Relaxed structures from a DFT study of the reaction MoO2Cl2* → MoO2Cl* + Cl* on Si-terminated tetragonal MoSi2(112) precovered with 12.1 O per nm²

They can include metastable forms and reference structures, such as a clean host or a free molecule. Learned potentials proposed many of the starting structures, and made any amorphous part.

A slab (Mo24O15Si60), relaxed in rev-vdW-DF2 with the first 48 atoms held:
99
Lattice="12.8556 0 0 -3.222 9.6417 0 0 0 27.5" pbc="T T F"
Si 3.178 3.18 6
Si 9.606 3.18 6
Si -0.039 6.394 6
Si 6.389 6.394 6
Si 3.172 9.608 6
Si 9.6 9.608 6
Si 5.609 2.397 6.673
Si 12.036 2.397 6.673
Si 2.392 5.611 6.673
Si 8.82 5.611 6.673
Si -0.825 8.825 6.673
Si 5.603 8.825 6.673
Mo 1.581 1.583 7.321
Mo 8.009 1.583 7.321
Mo 4.793 4.797 7.321
Mo 11.22 4.797 7.321
Mo 1.576 8.011 7.321
Mo 8.004 8.011 7.321
Si 3.982 0.769 7.968
Si 10.41 0.769 7.968
Si 0.765 3.983 7.968
Si 7.193 3.983 7.968
Si 3.977 7.197 7.968
Si 10.404 7.197 7.968
Si 3.196 3.199 8.641
Si 9.624 3.199 8.641
Si -0.02 6.413 8.641
Si 6.407 6.413 8.641
Si 3.191 9.627 8.641
Si 9.619 9.627 8.641
Mo 5.597 2.385 9.289
Mo 12.024 2.385 9.289
Mo 2.38 5.599 9.289
Mo 8.808 5.599 9.289
Mo -0.836 8.813 9.289
Mo 5.591 8.813 9.289
Si 1.57 1.571 9.937
Si 7.997 1.571 9.937
Si 4.781 4.785 9.937
Si 11.209 4.785 9.937
Si 1.564 7.999 9.937
Si 7.992 7.999 9.937
Si 4 0.787 10.609
Si 10.428 0.787 10.609
Si 0.784 4.001 10.609
Si 7.212 4.001 10.609
Si 3.995 7.215 10.609
Si 10.423 7.215 10.609
Mo 3.182 3.193 11.213
Mo 6.372 6.427 11.185
Mo 3.213 9.604 11.211
Mo 9.604 9.627 11.212
Mo 9.623 3.171 11.271
Mo -0.015 6.387 11.262
Si 12.015 2.306 11.99
Si 5.621 2.375 12.033
Si 2.394 5.567 11.956
Si 8.702 5.676 11.968
Si 5.577 8.773 12.028
Si -0.854 8.806 12.178
Si 11.173 4.787 12.421
Si 1.713 1.589 12.501
Si 4.882 4.858 12.489
Si 1.666 8.096 12.482
Si 8.081 8.078 12.546
Si 8.051 1.611 12.567
Mo 7.226 4.021 13.133
Mo 10.37 7.166 13.07
Mo 4.09 0.776 13.204
Mo 0.773 4.013 13.248
Mo 3.963 7.14 13.242
Mo 10.379 0.765 13.291
Si 9.57 3.055 13.905
Si -0.536 6.141 13.958
Si 2.559 2.785 14.482
Si 1.855 5.765 14.526
Si 5.614 8.741 14.565
O 4.169 2.598 14.716
O 5.627 7.091 14.737
O 9.21 4.38 14.862
O 4.029 9.034 14.881
Si 0.287 1.969 15.045
Si 5.789 3.141 15.02
Si 6.394 5.592 14.976
O 3.276 6.27 15.022
O 0.658 6.991 14.995
Si 5.886 0.341 15.091
Si 9.186 6.186 15.082
O 9.938 0.054 15.204
O -0.026 0.359 15.173
Si -2.396 8.478 15.225
Si 0.46 8.829 15.187
O 6.332 1.776 15.793
O 1.758 2.215 15.834
O 7.692 6.171 15.773
O 5.579 4.509 15.964
O -0.961 8.862 15.979
O 9.868 7.249 16.21
O 1.745 9.12 16.186
